Computed properties of Bi2InTeSe3Cl (Cm)

This crystal was built from Bi2InSe4Cl (C2/m; itself a constructed crystal) by replacing 25% of the Se by Te in an ordered pattern.

How was it computed?
We optimised the atoms and lattice with plane-wave PBEsol in our DFT code, keeping the symmetry. We then ran the hybrid HSE06 (VASP) on the result. For comparison we relaxed it with r2SCAN (our DFT code).

Computing times, on virtual CPUs of a shared AMD EPYC server
Method | k-points | One run
PBEsol (our DFT code) | 7×7×7 | 2.7 min on 1 CPU
r2SCAN (our DFT code) | 7×7×7 | 2.7 min on 1 CPU
MS-PBEl (VASP) | 7×7×7 | not given
HSE06 (VASP) | 4×4×4 | not given
One run is the wall time to compute the 8-atom cell from scratch, at fixed geometry with those k-points, plus any analysis of its bands, orbitals and charges, which differs between methods.

A machine-learned potential finds that this structure, once disturbed, distorts and gains at least 12 meV per atom. Spin-orbit coupling is left out of the properties listed below, though the crystal holds Bi and Te.

Where are the atoms?
The crystal is monoclinic (Cm). Its primitive cell in extended XYZ format, in Å:
8
Lattice="0 -4.0868 0 -6.5155 2.0434 -0.2722 -1.6132 2.0434 -8.3149" pbc="T T T"
Cl -4.035 0 -4.292
Te -7.446 0 -5.885
Se -0.798 0 -2.573
Se -3.506 0 -7.899
Se -4.612 0 -0.731
In -6.514 2.043 -0.324
Bi -2.737 -2.043 -2.237
Bi -5.317 2.043 -6.386

In has 5 Se at 2.64 to 2.83 and 1 Te at 2.84 Å.

What does the calculation predict?
Property | PBEsol | HSE06 | r2SCAN
Band gap (eV) | 0.88 | 1.57 | 1.41
Formation energy (eV/atom) | −0.482 | n/a | −0.585
Volume per atom (Å³) | 27.45 | n/a | 29.25
Bulk modulus (GPa) | 26 | n/a | 28
Harmonic-mean electron mass (m_e) | 0.232 | n/a | 0.292
Harmonic-mean hole mass (m_e) | 0.39 | n/a | n/a

In PBEsol the gap is indirect; the valence edge is mainly Se p and Te p; the conduction edge is mainly Bi p, Se p and In s.

What is known of its stability?
At 0 K, PBEsol finds no imaginary vibration at the zone centre.